Relaxed structures from a DFT study of these cases:
- W on In's site with added H near the interface of amorphous Al2O3 on bixbyite In2O3(001)
- W on In's site near the interface of amorphous Al2O3 on bixbyite In2O3(001)

They can include metastable forms and reference structures, such as a clean host or a free molecule. Learned potentials proposed many of the starting structures, and made any amorphous part.

A periodic cell (Al44HIn47O138W, charge +2, net moment 2 μB), relaxed in r2SCAN:
231
Lattice="10.1571 0 0 0 10.1571 0 0 0 26.5713" pbc="T T T"
O 9.596 3.167 0.006
O 6.565 4.005 0.138
O 1.967 4.55 0.198
O 3.882 9.42 0.331
In 2.658 7.722 0.887
In 0.088 4.952 0.99
In 7.883 2.667 1.141
In 5.288 5.392 1.147
In 7.583 7.722 1.128
In 0.205 9.799 1.061
In 5.277 0.536 1.248
In 2.708 2.802 1.151
O 9.308 1.207 2.139
O 1.179 6.405 2.111
O 4.193 4.012 2.207
O 6.307 9.076 2.166
O 3.982 6.768 2.288
O 1.711 9.125 2.404
O 3.654 1.324 2.524
O 8.771 4.124 2.48
O 6.743 6.298 2.494
O 9.052 8.63 2.478
O 1.392 3.595 2.642
O 6.503 1.707 2.654
In 7.819 0.095 3.329
In 2.643 5.223 3.254
In 9.99 2.668 3.643
In 0.485 7.724 3.606
In 5.479 7.714 3.618
In 4.89 2.674 3.717
In 2.651 0.138 3.933
In 7.78 5.21 4.002
O 4.007 8.728 4.741
O 1.335 1.671 4.812
O 6.413 3.687 4.798
O 9.113 6.775 4.778
O 8.741 1.243 4.935
O 3.632 4.145 4.889
O 1.738 6.326 4.863
O 6.776 9.187 4.922
O 6.316 6.454 5.237
O 1.253 9.062 5.208
O 4.078 1.359 5.28
O 9.192 3.991 5.269
In 7.784 7.761 6.143
In 5.206 9.998 6.148
In 0.163 0.43 6.161
In 2.643 2.717 6.179
In 7.726 2.684 6.154
In 5.195 4.907 6.188
In 0.164 5.559 6.176
In 2.699 7.75 6.173
O 6.393 1.299 7.207
O 1.227 4.023 7.221
O 4.136 6.462 7.214
O 9.104 9.169 7.206
O 6.798 4.093 7.525
O 8.72 6.383 7.527
O 3.721 9.213 7.547
O 1.61 1.261 7.566
O 3.993 3.674 7.638
O 1.357 6.809 7.62
O 8.934 1.528 7.895
O 6.558 8.94 7.87
W 7.742 0.162 8.436
In 2.681 5.247 8.427
In 5.543 2.736 8.717
In 9.973 7.766 8.707
In 0.509 2.706 8.786
In 4.849 7.791 8.778
In 7.766 5.232 9.043
In 2.66 0.168 9.067
O 6.828 1.206 9.814
O 9.116 3.669 9.846
O 6.419 6.819 9.841
O 8.646 9.273 9.819
O 4.003 1.765 9.882
O 1.281 8.787 9.876
O 1.714 4.147 9.993
O 3.625 6.391 9.982
O 6.375 4.024 10.289
O 9.215 6.444 10.291
O 1.274 1.38 10.355
O 4.069 9.162 10.357
In 5.098 0.649 11.313
In 7.812 2.739 11.284
In 0.147 4.894 11.309
In 5.249 5.581 11.287
In 7.793 7.685 11.293
In 2.619 7.811 11.299
In 0.14 10.039 11.313
In 2.666 2.722 11.353
H 5.405 8.519 11.611
O 6.12 9.019 12.05
O 4.157 4.028 12.19
O 9.19 1.405 12.368
O 1.211 6.456 12.353
O 6.434 1.733 12.566
O 8.753 4.141 12.646
O 6.78 6.364 12.634
O 9.038 8.812 12.579
O 4.03 6.908 12.678
O 1.657 9.217 12.658
O 3.616 1.333 12.844
O 1.364 3.687 12.766
In 2.722 5.299 13.411
In 7.714 0.19 13.464
In 0.397 7.773 13.824
In 4.925 2.763 13.877
In 10.011 2.782 13.958
In 5.419 7.66 14.086
In 7.883 5.322 14.19
In 2.53 0.105 14.301
O 3.857 4.308 14.826
O 6.974 8.93 14.762
O 8.918 7.019 14.868
O 4.139 9.081 15.028
O 5.829 1.243 15.144
O 1.061 1.475 15.108
O 6.718 3.574 15.069
O 8.679 1.143 15.197
O 2.155 6.348 15.241
O 6.11 6.122 15.308
O 9.351 4.2 15.376
O 1.086 8.982 15.414
Al 7.258 2.018 15.801
Al 7.995 8.122 15.923
Al 4.761 0.213 16.078
Al 10.148 0.215 16.119
O 3.345 1.243 16.262
Al 6.035 4.701 16.298
Al 3.101 4.964 16.313
O 1.627 3.933 16.436
Al 1.731 7.319 16.703
Al 1.91 2.153 16.782
Al 0.067 4.796 16.786
O 9.116 9.099 16.905
O 4.633 4.073 17.156
O 0.168 6.531 17.228
O 7.041 7.638 17.313
O 7.493 4.874 17.386
O 7.317 2.108 17.548
O 5.655 9.982 17.504
O 0.615 1.126 17.555
O 3.023 6.228 17.607
O 1.441 8.576 17.973
Al 9.84 8.153 18.339
O 9.795 3.979 18.394
Al 7.485 6.328 18.374
O 2.416 2.838 18.522
Al 8.027 3.485 18.463
Al 5.872 8.417 18.481
Al 4.145 3.231 18.625
Al 6.516 0.872 18.713
O 4.177 8.218 18.918
O 5.971 6.523 19.221
Al 0.726 0.733 19.303
Al 3.77 6.423 19.32
Al 2.577 8.774 19.294
O 4.986 1.813 19.369
O 8.785 6.987 19.41
Al 1.1 3.605 19.504
O 6.828 9.432 19.561
O 9.729 9.535 19.613
O 6.889 3.936 19.703
O 4.207 4.599 19.716
O 2.422 0.295 19.772
O 7.697 1.48 20.004
O 2.178 7.267 20.102
O 0.272 2.196 20.224
O 1.831 4.74 20.644
Al 5.905 5.309 20.604
Al 8.215 9.884 20.659
Al 3.94 1.014 20.781
Al 6.508 2.587 20.926
O 4.388 6.383 21.18
Al 8.507 6.844 21.231
O 3.097 2.439 21.528
Al 3.634 4.225 21.512
Al 1.554 6.335 21.451
O 5.565 1.226 21.728
Al 9.337 2.305 21.676
O 7.263 5.736 21.682
O 5.448 3.948 21.786
O 7.857 8.423 21.787
O 3.736 9.5 21.762
O 10.001 6.185 21.944
O 9.149 0.562 22.032
O 7.802 3.007 22.081
Al 4.011 7.744 22.219
O 0.24 3.414 22.598
O 2.366 7.316 22.742
O 1.471 0.947 22.947
Al 1.919 2.812 22.945
Al 6.915 4.239 23.084
O 2.832 4.469 23.095
Al 2.923 10.151 23.186
Al 6.932 8.319 23.348
Al 10.147 0.053 23.4
Al 9.95 5.001 23.368
Al 5.717 1.188 23.479
O 5.215 7.769 23.523
O 0.112 8.544 23.926
O 6.888 10.032 23.994
O 4.09 0.92 24.111
O 8.423 4.701 24.126
O 6.17 2.732 24.16
O 6.105 5.4 24.152
O 7.951 7.387 24.416
O 0.885 5.854 24.494
Al 1.748 7.643 24.47
O 2.516 9.29 24.615
O 1.717 3.007 24.716
O 9.48 1.017 24.788
Al 4.86 6.391 24.897
Al 2.434 4.795 25.032
Al 7.494 5.803 25.238
O 3.148 6.779 25.341
Al 7.912 0.338 25.389
Al 9.45 7.771 25.382
Al 0.464 2.176 25.606
Al 5.338 3.228 25.629
O 4.228 4.613 25.586
Al 3.226 0.42 25.737
O 6.061 6.761 26.278
O 0.88 8.046 26.3
O 8.609 9.133 26.319
O 4.242 1.957 26.431
O 6.935 1.16 26.538
O 8.802 6.329 26.515
O 1.584 1.083 26.561

A periodic cell (Al44HIn47O138W, charge +3, net moment 1 μB), relaxed in r2SCAN:
231
Lattice="10.1571 0 0 0 10.1571 0 0 0 26.5713" pbc="T T T"
O 9.603 3.146 0.021
O 6.557 3.977 0.159
O 1.969 4.558 0.206
O 3.88 9.41 0.339
In 2.659 7.707 0.862
In 0.078 4.954 0.959
In 0.2 9.79 1.049
In 7.884 2.654 1.141
In 2.701 2.795 1.13
In 5.267 5.376 1.119
In 7.568 7.715 1.116
In 5.278 0.526 1.243
O 1.166 6.386 2.113
O 9.309 1.194 2.167
O 4.18 4.008 2.21
O 6.298 9.066 2.186
O 3.966 6.756 2.284
O 1.7 9.111 2.406
O 3.654 1.316 2.519
O 8.773 4.115 2.486
O 6.728 6.284 2.491
O 9.037 8.619 2.489
O 6.504 1.692 2.678
O 1.404 3.571 2.652
In 2.631 5.212 3.241
In 7.816 0.083 3.328
In 9.988 2.671 3.637
In 0.479 7.71 3.586
In 5.458 7.687 3.597
In 4.878 2.673 3.697
In 2.642 0.129 3.902
In 7.77 5.202 3.986
O 3.993 8.713 4.729
O 1.339 1.669 4.811
O 6.395 3.683 4.796
O 9.109 6.771 4.78
O 3.632 4.147 4.897
O 1.726 6.314 4.866
O 6.775 9.183 4.949
O 8.743 1.23 4.97
O 6.304 6.443 5.238
O 1.239 9.044 5.209
O 4.064 1.358 5.268
O 9.175 3.989 5.282
In 0.197 0.428 6.136
In 7.687 2.669 6.123
In 7.78 7.749 6.112
In 5.158 9.983 6.117
In 2.65 2.721 6.166
In 5.191 4.893 6.199
In 0.153 5.559 6.179
In 2.684 7.733 6.167
O 6.373 1.25 7.207
O 1.246 4.03 7.218
O 4.116 6.446 7.213
O 9.082 9.3 7.272
O 6.803 4.065 7.535
O 8.696 6.444 7.529
O 3.699 9.198 7.531
O 1.605 1.252 7.574
O 1.329 6.808 7.625
O 3.991 3.652 7.659
O 6.484 8.874 7.864
O 8.849 1.711 8.011
W 7.621 0.038 8.431
In 2.68 5.252 8.43
H 8.549 2.418 8.641
In 0.652 2.731 8.832
In 5.531 2.724 8.767
In 4.783 7.762 8.816
In 9.97 7.763 8.76
In 2.674 0.154 9.091
In 7.739 5.265 9.056
O 6.906 1.204 9.773
O 9.094 3.614 9.772
O 6.39 6.822 9.817
O 8.612 9.255 9.795
O 4.059 1.707 9.934
O 1.274 8.785 9.893
O 1.73 4.16 10.015
O 3.597 6.371 9.987
O 6.376 4.044 10.28
O 9.169 6.429 10.297
O 4.033 9.142 10.324
O 1.313 1.37 10.371
In 7.79 2.757 11.321
In 0.141 4.905 11.329
In 5.242 5.6 11.312
In 2.647 7.814 11.343
In 7.705 7.757 11.316
In 5.091 0.49 11.421
In 2.706 2.696 11.399
In 0.168 10.032 11.361
O 4.15 4.037 12.183
O 6.287 9.133 12.19
O 9.169 1.392 12.338
O 1.219 6.45 12.341
O 6.389 1.807 12.539
O 8.76 4.147 12.628
O 6.796 6.341 12.608
O 9.107 8.767 12.562
O 4.027 6.877 12.687
O 1.696 9.218 12.668
O 1.35 3.67 12.75
O 3.613 1.316 12.861
In 7.663 0.142 13.421
In 2.716 5.291 13.424
In 0.412 7.753 13.842
In 4.936 2.768 13.879
In 9.999 2.756 13.964
In 5.485 7.729 13.987
In 7.88 5.324 14.196
In 2.538 0.097 14.339
O 3.836 4.281 14.822
O 6.988 8.95 14.839
O 8.919 7.013 14.866
O 4.161 9.078 14.995
O 5.831 1.244 15.126
O 1.065 1.472 15.107
O 6.724 3.578 15.063
O 8.684 1.147 15.157
O 2.123 6.342 15.232
O 6.1 6.131 15.26
O 9.363 4.203 15.355
O 1.082 8.983 15.415
Al 7.263 2.01 15.784
Al 8.008 8.107 15.946
Al 4.784 0.194 16.063
Al 10.139 0.212 16.116
O 3.351 1.218 16.259
Al 6.041 4.724 16.282
Al 3.103 4.95 16.316
O 1.629 3.923 16.438
Al 1.73 7.305 16.712
Al 1.92 2.142 16.784
Al 0.068 4.788 16.781
O 9.123 9.096 16.919
O 4.643 4.081 17.147
O 0.165 6.524 17.231
O 7.051 7.615 17.327
O 7.498 4.87 17.375
O 7.328 2.097 17.534
O 5.663 9.975 17.501
O 0.62 1.119 17.553
O 3.026 6.222 17.598
O 1.446 8.566 17.973
Al 9.844 8.147 18.347
O 9.8 3.969 18.387
Al 7.489 6.309 18.389
O 2.43 2.83 18.519
Al 8.031 3.475 18.452
Al 5.882 8.413 18.476
Al 4.16 3.229 18.616
Al 6.528 0.865 18.704
O 4.188 8.21 18.915
O 5.97 6.509 19.228
Al 0.734 0.724 19.3
Al 3.79 6.416 19.313
Al 2.588 8.768 19.288
O 5.001 1.814 19.369
O 8.79 6.975 19.42
Al 1.109 3.596 19.497
O 6.836 9.427 19.559
O 9.739 9.527 19.621
O 6.901 3.935 19.701
O 4.211 4.59 19.715
O 2.433 0.288 19.77
O 7.708 1.477 19.998
O 2.193 7.259 20.098
O 0.284 2.188 20.225
Al 5.908 5.298 20.607
O 1.834 4.726 20.652
Al 8.222 9.878 20.654
Al 3.945 1.011 20.774
Al 6.514 2.578 20.917
O 4.391 6.364 21.188
Al 8.508 6.835 21.234
Al 1.553 6.329 21.436
O 3.102 2.43 21.538
Al 3.636 4.221 21.514
O 5.57 1.216 21.725
Al 9.341 2.3 21.668
O 7.263 5.729 21.696
O 5.453 3.936 21.788
O 7.86 8.416 21.789
O 3.741 9.491 21.765
O 10.005 6.179 21.947
O 9.15 0.557 22.034
O 7.806 3 22.079
Al 4.011 7.734 22.21
O 0.244 3.402 22.608
O 2.367 7.301 22.737
Al 1.925 2.803 22.95
O 1.474 0.939 22.964
Al 6.919 4.234 23.074
O 2.845 4.455 23.113
Al 2.927 10.142 23.185
Al 6.931 8.313 23.34
Al 10.146 0.045 23.396
Al 9.955 4.993 23.363
Al 5.718 1.18 23.473
O 5.214 7.755 23.523
O 0.116 8.537 23.932
O 6.882 10.021 23.999
O 4.093 0.91 24.118
O 8.428 4.696 24.128
O 6.178 2.716 24.167
O 6.103 5.38 24.165
O 7.948 7.386 24.419
O 0.882 5.85 24.504
Al 1.749 7.632 24.451
O 2.522 9.275 24.616
O 1.721 3.001 24.73
O 9.477 1.001 24.796
Al 4.864 6.399 24.884
Al 2.437 4.787 25.028
Al 7.499 5.802 25.223
O 3.148 6.773 25.343
Al 7.907 0.325 25.387
Al 9.452 7.763 25.378
Al 0.461 2.161 25.599
Al 5.34 3.22 25.624
O 4.23 4.608 25.614
Al 3.23 0.405 25.732
O 6.061 6.761 26.281
O 0.872 8.043 26.316
O 8.606 9.12 26.326
O 4.245 1.946 26.436
O 8.797 6.32 26.516
O 1.582 1.073 26.567
O 6.946 1.133 26.562

A periodic cell (Al44HIn47O138W, charge +3, net moment 1 μB), relaxed in r2SCAN:
231
Lattice="10.1571 0 0 0 10.1571 0 0 0 26.5713" pbc="T T T"
O 1.595 1.067 0
O 9.615 3.156 0.011
O 6.579 3.988 0.142
O 1.987 4.551 0.214
O 3.885 9.407 0.342
In 2.668 7.703 0.88
In 0.098 4.95 0.974
In 7.898 2.653 1.13
In 5.287 5.371 1.131
In 7.59 7.706 1.119
In 0.219 9.78 1.055
In 5.29 0.523 1.244
In 2.722 2.791 1.151
O 9.326 1.19 2.135
O 1.183 6.388 2.124
O 4.21 3.997 2.227
O 6.315 9.06 2.158
O 3.986 6.751 2.289
O 1.721 9.109 2.418
O 3.677 1.309 2.545
O 8.787 4.105 2.478
O 6.751 6.277 2.49
O 9.06 8.613 2.482
O 6.521 1.695 2.653
O 1.416 3.576 2.651
In 7.832 0.082 3.314
In 2.655 5.207 3.251
In 10.005 2.651 3.626
In 0.493 7.716 3.605
In 5.485 7.696 3.593
In 4.919 2.655 3.722
In 2.674 0.116 3.93
In 7.786 5.178 3.986
O 4.022 8.704 4.748
O 1.379 1.674 4.806
O 6.441 3.641 4.84
O 9.12 6.754 4.782
O 8.751 1.237 4.919
O 3.655 4.127 4.906
O 1.757 6.319 4.867
O 6.791 9.168 4.897
O 6.306 6.406 5.214
O 1.266 9.062 5.227
O 4.142 1.342 5.32
O 9.218 3.986 5.263
In 0.212 0.474 6.146
In 7.754 7.696 6.118
In 2.683 2.702 6.188
In 7.789 2.687 6.189
In 5.21 4.874 6.203
In 0.187 5.547 6.162
In 2.713 7.736 6.175
In 5.224 9.943 6.159
O 1.255 4.02 7.213
O 4.152 6.442 7.223
O 9.123 9.162 7.162
O 6.441 1.218 7.373
O 8.739 6.37 7.537
O 1.672 1.276 7.58
O 6.803 4.049 7.558
O 1.368 6.798 7.62
O 3.717 9.195 7.56
O 9.028 1.567 7.732
O 4.015 3.645 7.676
O 6.575 8.84 7.695
W 7.859 0.062 8.283
In 2.7 5.24 8.422
In 9.992 7.709 8.727
In 0.497 2.716 8.773
In 5.546 2.725 8.786
In 4.856 7.806 8.791
In 2.67 0.171 9.079
In 7.754 5.245 9.056
O 8.63 9.344 9.736
O 6.408 6.822 9.828
O 7.122 1.163 9.9
O 9.113 3.695 9.856
O 1.23 8.801 9.868
O 4.09 1.718 9.963
O 1.701 4.165 9.975
O 3.611 6.403 9.975
O 1.295 1.4 10.347
O 6.357 4.048 10.29
O 9.165 6.486 10.311
O 3.999 9.154 10.349
H 7.057 0.457 10.597
In 2.666 2.768 11.342
In 7.794 2.826 11.35
In 0.134 4.928 11.308
In 5.218 5.633 11.301
In 7.714 7.749 11.321
In 2.611 7.811 11.309
In 0.183 10.076 11.364
In 4.894 0.503 11.555
O 6.508 9.412 11.829
O 4.114 4.082 12.179
O 9.168 1.44 12.363
O 1.197 6.475 12.356
O 6.335 1.867 12.536
O 9.113 8.794 12.537
O 1.715 9.247 12.637
O 1.327 3.709 12.739
O 8.737 4.22 12.656
O 6.727 6.423 12.655
O 3.993 6.908 12.7
O 3.517 1.392 12.905
In 7.658 0.178 13.39
In 2.68 5.314 13.437
In 0.383 7.795 13.834
In 4.92 2.815 13.873
In 9.981 2.811 13.959
In 5.369 7.643 14.114
In 7.851 5.354 14.221
In 2.46 0.145 14.358
O 6.935 8.915 14.735
O 3.795 4.282 14.823
O 8.896 7.038 14.875
O 4.109 9.106 14.987
O 5.78 1.253 15.121
O 1.018 1.567 15.139
O 6.707 3.58 15.076
O 8.628 1.138 15.158
O 6.052 6.091 15.319
O 2.157 6.375 15.277
O 0.952 9.121 15.319
O 9.329 4.218 15.373
Al 7.217 2.003 15.783
Al 7.968 8.149 15.918
Al 4.731 0.215 16.068
Al 10.069 0.264 16.107
O 3.296 1.217 16.274
Al 6.043 4.683 16.335
Al 3.105 4.913 16.337
O 1.602 3.942 16.462
Al 1.872 2.156 16.797
Al 0.025 4.766 16.809
Al 1.744 7.18 16.821
O 9.076 9.117 16.918
O 4.626 4.035 17.156
O 0.139 6.495 17.254
O 7.023 7.618 17.299
O 7.501 4.858 17.401
O 7.293 2.099 17.53
O 5.647 9.973 17.479
O 0.578 1.126 17.565
O 3.027 6.153 17.655
O 1.438 8.542 17.939
Al 9.816 8.169 18.331
O 9.78 3.949 18.414
Al 7.479 6.322 18.377
O 2.404 2.828 18.531
Al 8.017 3.446 18.483
Al 5.863 8.413 18.462
Al 4.135 3.211 18.641
Al 6.502 0.861 18.7
O 4.169 8.203 18.89
O 5.954 6.497 19.211
Al 0.719 0.734 19.311
Al 3.801 6.41 19.346
Al 2.57 8.762 19.274
O 4.972 1.785 19.364
O 8.771 6.995 19.41
Al 1.097 3.598 19.522
O 6.821 9.423 19.547
O 9.731 9.529 19.614
O 6.872 3.917 19.707
O 4.209 4.576 19.735
O 2.415 0.278 19.764
O 7.694 1.476 19.981
O 2.185 7.26 20.096
O 0.277 2.188 20.247
Al 5.909 5.289 20.61
O 1.832 4.729 20.664
Al 8.21 9.879 20.652
Al 3.941 0.995 20.782
Al 6.515 2.572 20.933
O 4.402 6.38 21.184
Al 8.506 6.84 21.23
Al 1.552 6.334 21.443
O 3.101 2.42 21.539
Al 3.641 4.202 21.528
O 5.574 1.21 21.728
Al 9.354 2.298 21.701
O 7.269 5.725 21.68
O 5.456 3.933 21.801
O 7.852 8.418 21.784
O 3.738 9.492 21.765
O 10.002 6.182 21.945
O 9.147 0.551 22.034
O 7.813 2.996 22.08
Al 4.016 7.737 22.222
O 0.254 3.405 22.623
O 2.372 7.299 22.741
O 1.472 0.936 22.961
Al 1.932 2.798 22.964
Al 6.922 4.226 23.085
O 2.856 4.446 23.119
Al 2.927 10.142 23.191
Al 6.937 8.309 23.348
Al 10.148 0.038 23.399
Al 9.957 4.997 23.371
Al 5.722 1.174 23.48
O 5.219 7.759 23.529
O 0.123 8.531 23.93
O 6.891 10.019 23.999
O 4.095 0.91 24.119
O 8.43 4.691 24.127
O 6.181 2.715 24.164
O 6.109 5.385 24.157
O 7.957 7.377 24.417
O 0.893 5.844 24.503
Al 1.758 7.628 24.465
O 2.528 9.273 24.619
O 1.737 2.991 24.738
O 9.487 1.001 24.794
Al 4.871 6.39 24.895
Al 2.45 4.782 25.04
Al 7.501 5.792 25.234
O 3.157 6.765 25.344
Al 7.919 0.321 25.39
Al 9.459 7.757 25.38
Al 0.474 2.157 25.608
Al 5.352 3.214 25.63
O 4.244 4.603 25.614
Al 3.233 0.403 25.74
O 6.071 6.753 26.281
O 0.886 8.034 26.312
O 8.618 9.117 26.323
O 4.254 1.943 26.442
O 6.947 1.143 26.543
O 8.811 6.315 26.514

A periodic cell (Al44HIn47O138W, charge +3, net moment 1 μB), relaxed in r2SCAN:
231
Lattice="10.1571 0 0 0 10.1571 0 0 0 26.5713" pbc="T T T"
O 1.584 1.075 -0.002
O 9.604 3.161 0.015
O 6.566 3.996 0.146
O 1.972 4.562 0.211
O 3.879 9.416 0.345
In 2.659 7.716 0.88
In 0.085 4.96 0.975
In 7.886 2.665 1.137
In 2.707 2.802 1.143
In 5.277 5.386 1.133
In 7.575 7.723 1.122
In 0.204 9.792 1.056
In 5.276 0.536 1.253
O 9.311 1.203 2.142
O 1.17 6.402 2.126
O 4.189 4.016 2.215
O 6.305 9.078 2.185
O 3.977 6.767 2.293
O 1.704 9.127 2.421
O 3.655 1.327 2.533
O 8.775 4.126 2.48
O 6.735 6.299 2.496
O 9.045 8.627 2.49
O 6.504 1.707 2.668
O 1.406 3.586 2.653
In 2.639 5.225 3.248
In 7.821 0.097 3.327
In 9.992 2.667 3.629
In 0.489 7.734 3.609
In 5.473 7.708 3.609
In 4.891 2.684 3.712
In 2.635 0.152 3.929
In 7.788 5.227 3.987
O 4.002 8.73 4.735
O 1.329 1.683 4.828
O 6.413 3.712 4.793
O 9.12 6.793 4.798
O 8.741 1.248 4.932
O 3.635 4.159 4.9
O 1.75 6.341 4.872
O 6.787 9.194 4.95
O 6.323 6.471 5.247
O 1.246 9.075 5.242
O 4.067 1.372 5.28
O 9.204 4.016 5.255
In 7.744 2.727 6.129
In 5.183 9.999 6.112
In 0.164 0.458 6.182
In 2.642 2.731 6.178
In 5.197 4.924 6.187
In 0.179 5.568 6.17
In 2.709 7.758 6.183
In 7.794 7.768 6.153
O 6.388 1.321 7.141
O 1.227 4.033 7.223
O 4.151 6.478 7.237
O 9.114 9.187 7.296
O 6.796 4.109 7.524
O 8.727 6.403 7.543
O 1.638 1.273 7.583
O 3.988 3.688 7.645
O 1.365 6.811 7.627
O 3.75 9.218 7.552
O 8.973 1.598 7.793
O 6.583 8.969 7.893
W 7.688 0.265 8.323
In 2.684 5.253 8.431
In 5.522 2.79 8.747
In 9.991 7.747 8.727
In 0.509 2.711 8.793
In 4.862 7.807 8.826
In 2.677 0.174 9.079
In 7.75 5.258 9.052
O 6.885 1.352 9.686
O 9.115 3.696 9.847
O 4.056 1.731 9.914
O 6.428 6.828 9.867
O 1.25 8.79 9.884
O 8.616 9.571 9.912
O 1.721 4.139 9.985
O 3.618 6.394 9.984
O 6.365 4.08 10.293
O 9.194 6.484 10.305
O 1.297 1.379 10.357
O 4.032 9.157 10.35
H 7.891 9.72 10.604
In 7.793 2.776 11.293
In 0.153 4.886 11.309
In 5.213 5.601 11.302
In 2.643 7.807 11.321
In 5.114 0.537 11.364
In 2.692 2.699 11.355
In 0.235 10.048 11.407
In 7.766 7.572 11.469
O 6.679 9.368 11.729
O 4.126 4.036 12.179
O 9.181 1.402 12.348
O 1.227 6.431 12.329
O 6.391 1.835 12.539
O 8.748 4.171 12.643
O 9.176 8.725 12.58
O 1.345 3.649 12.744
O 6.703 6.314 12.718
O 4.01 6.884 12.708
O 1.739 9.196 12.68
O 3.622 1.302 12.848
In 7.687 0.134 13.384
In 2.696 5.258 13.413
In 4.929 2.755 13.865
In 9.99 2.753 13.95
In 0.449 7.709 13.871
In 5.348 7.58 14.172
In 2.531 0.105 14.338
In 7.87 5.277 14.251
O 6.945 8.856 14.702
O 3.83 4.273 14.82
O 8.908 6.984 14.865
O 5.812 1.2 15.116
O 1.045 1.474 15.108
O 6.712 3.534 15.086
O 4.118 9.046 15.061
O 8.658 1.09 15.153
O 2.111 6.351 15.214
O 9.351 4.159 15.382
O 6.075 6.06 15.36
O 1.073 8.992 15.409
Al 7.245 1.958 15.784
Al 7.98 8.105 15.902
Al 4.752 0.193 16.085
Al 10.127 0.198 16.106
O 3.327 1.216 16.259
Al 6.039 4.637 16.343
Al 3.106 4.915 16.323
O 1.621 3.915 16.442
Al 1.73 7.275 16.725
Al 1.893 2.132 16.789
Al 0.055 4.762 16.801
O 9.1 9.078 16.89
O 4.615 4.018 17.16
O 0.161 6.499 17.229
O 7.039 7.615 17.302
O 7.505 4.837 17.397
O 7.31 2.078 17.532
O 5.663 9.962 17.494
O 0.598 1.103 17.551
O 3.033 6.202 17.587
O 1.43 8.546 17.969
Al 9.824 8.141 18.332
O 9.793 3.946 18.405
Al 7.483 6.304 18.367
O 2.402 2.811 18.528
Al 8.028 3.436 18.48
Al 5.874 8.399 18.474
Al 4.13 3.199 18.643
Al 6.51 0.852 18.711
O 4.175 8.202 18.9
O 5.96 6.493 19.204
Al 0.72 0.714 19.303
Al 3.788 6.407 19.316
Al 2.574 8.753 19.286
O 4.975 1.78 19.368
O 8.775 6.972 19.406
Al 1.096 3.582 19.518
O 6.823 9.415 19.561
O 9.72 9.518 19.608
O 6.876 3.911 19.702
O 4.199 4.578 19.719
O 2.415 0.271 19.771
O 7.696 1.472 19.991
O 2.19 7.24 20.092
O 0.271 2.172 20.237
Al 5.904 5.288 20.603
O 1.828 4.716 20.658
Al 8.213 9.869 20.657
Al 3.938 0.992 20.785
Al 6.51 2.57 20.932
O 4.4 6.372 21.176
Al 8.505 6.83 21.228
Al 1.553 6.321 21.442
O 3.097 2.42 21.536
Al 3.634 4.206 21.52
O 5.569 1.209 21.731
Al 9.344 2.291 21.691
O 7.264 5.718 21.68
O 5.449 3.932 21.792
O 7.855 8.408 21.787
O 3.735 9.487 21.767
O 10.002 6.175 21.943
O 9.145 0.546 22.036
O 7.806 2.994 22.083
Al 4.014 7.73 22.215
O 0.245 3.401 22.614
O 2.368 7.299 22.737
O 1.47 0.936 22.964
Al 1.925 2.799 22.959
Al 6.918 4.231 23.082
O 2.843 4.452 23.11
Al 2.923 10.139 23.192
Al 6.933 8.31 23.348
Al 10.144 0.04 23.404
Al 9.953 4.993 23.369
Al 5.716 1.177 23.482
O 5.215 7.757 23.525
O 0.117 8.533 23.934
O 6.884 10.021 24.001
O 4.089 0.911 24.119
O 8.425 4.694 24.128
O 6.174 2.718 24.166
O 6.104 5.386 24.16
O 7.951 7.381 24.421
O 0.885 5.848 24.501
Al 1.75 7.63 24.46
O 2.521 9.275 24.622
O 1.724 3 24.734
O 9.478 1.005 24.796
Al 4.863 6.394 24.892
Al 2.438 4.789 25.037
Al 7.496 5.796 25.235
O 3.148 6.771 25.344
Al 7.908 0.33 25.393
Al 9.451 7.762 25.384
Al 0.462 2.165 25.607
Al 5.341 3.223 25.628
O 4.232 4.609 25.608
Al 3.227 0.409 25.74
O 6.061 6.763 26.282
O 0.875 8.043 26.319
O 8.606 9.124 26.326
O 4.245 1.952 26.439
O 8.799 6.323 26.52
O 6.939 1.146 26.554
